Relaxed surfaces of GaV2O4 (Fd-3m)

Miller indices refer to the conventional cell with roughly a = 8.4 Å. A slab's termination, or an adsorbate's site, needn't be the most stable one. Unless it was free, the lattice is the bulk crystal's, which may come from another functional.

A (311) slab (10 Ga, 40 O and 20 V atoms, net moment 0.2 μB), relaxed in r2SCAN with the first 23 atoms held:
70
Lattice="5.9322 0 0 -2.7682 9.8157 0 0 0 26.4891" pbc="T T F"
O 4.541 3.986 11.068
O 0.237 8.935 11.087
O 3.125 8.923 11.082
V 4.482 0.467 11.69
O 0.027 1.815 12.293
O 3.071 1.827 12.298
O 1.655 6.764 12.312
O -1.311 6.745 12.354
Ga 1.615 4.937 12.63
V 4.548 3.155 12.943
V 0.198 8.063 12.943
V 3.164 8.063 12.943
Ga 1.549 1.373 13.256
O 1.707 9.381 13.532
O 0.092 4.483 13.588
O 3.137 4.495 13.593
O -1.259 9.361 13.574
V -1.318 5.842 14.196
O 4.555 2.324 14.818
O 0.158 7.19 14.799
O 3.203 7.202 14.805
O 1.589 2.304 14.861
Ga 4.515 0.496 15.136
Ga 4.656 3.914 7.138
O 0.09 1.039 7.39
O 2.92 1.029 7.413
O -1.308 6.035 7.421
O 1.635 5.988 7.538
V 1.51 1.894 7.986
V 0.149 7.1 8.042
V 3.204 7.062 8.018
Ga 4.481 0.506 8.202
O 1.678 8.456 8.541
O 0.271 3.469 8.586
O 2.84 3.46 8.635
O -1.312 8.352 8.558
V 1.646 4.859 9.13
O 1.523 1.357 9.838
O 0.225 6.227 9.841
O 3.05 6.269 9.831
O 4.505 1.372 9.875
Ga -1.289 9.315 10.104
V 0.06 2.711 10.424
V 3.057 2.668 10.436
V 1.639 7.617 10.456
Ga -1.336 5.807 10.748
O 1.592 3.999 11.016
V 0.141 3.609 15.487
V 3.116 3.627 15.467
V -1.245 8.541 15.496
Ga 1.68 6.726 15.674
O 0.086 0.058 16.14
O 1.652 4.919 16.053
O -1.31 4.969 16.061
O 2.997 0.077 16.15
V 1.546 1.47 16.731
O 1.709 7.755 17.191
O 3.061 2.771 17.329
O 0.135 2.796 17.378
O -1.26 7.779 17.489
Ga -1.289 5.898 17.69
V 1.645 4.157 17.905
Ga 4.553 1.818 18.042
V 0.349 9.132 18.03
V 3.114 9.122 18.005
O 1.568 0.352 18.415
O 0.278 5.531 18.611
O 3.094 5.503 18.632
V 1.701 6.754 18.86
O 1.693 8.58 19.37
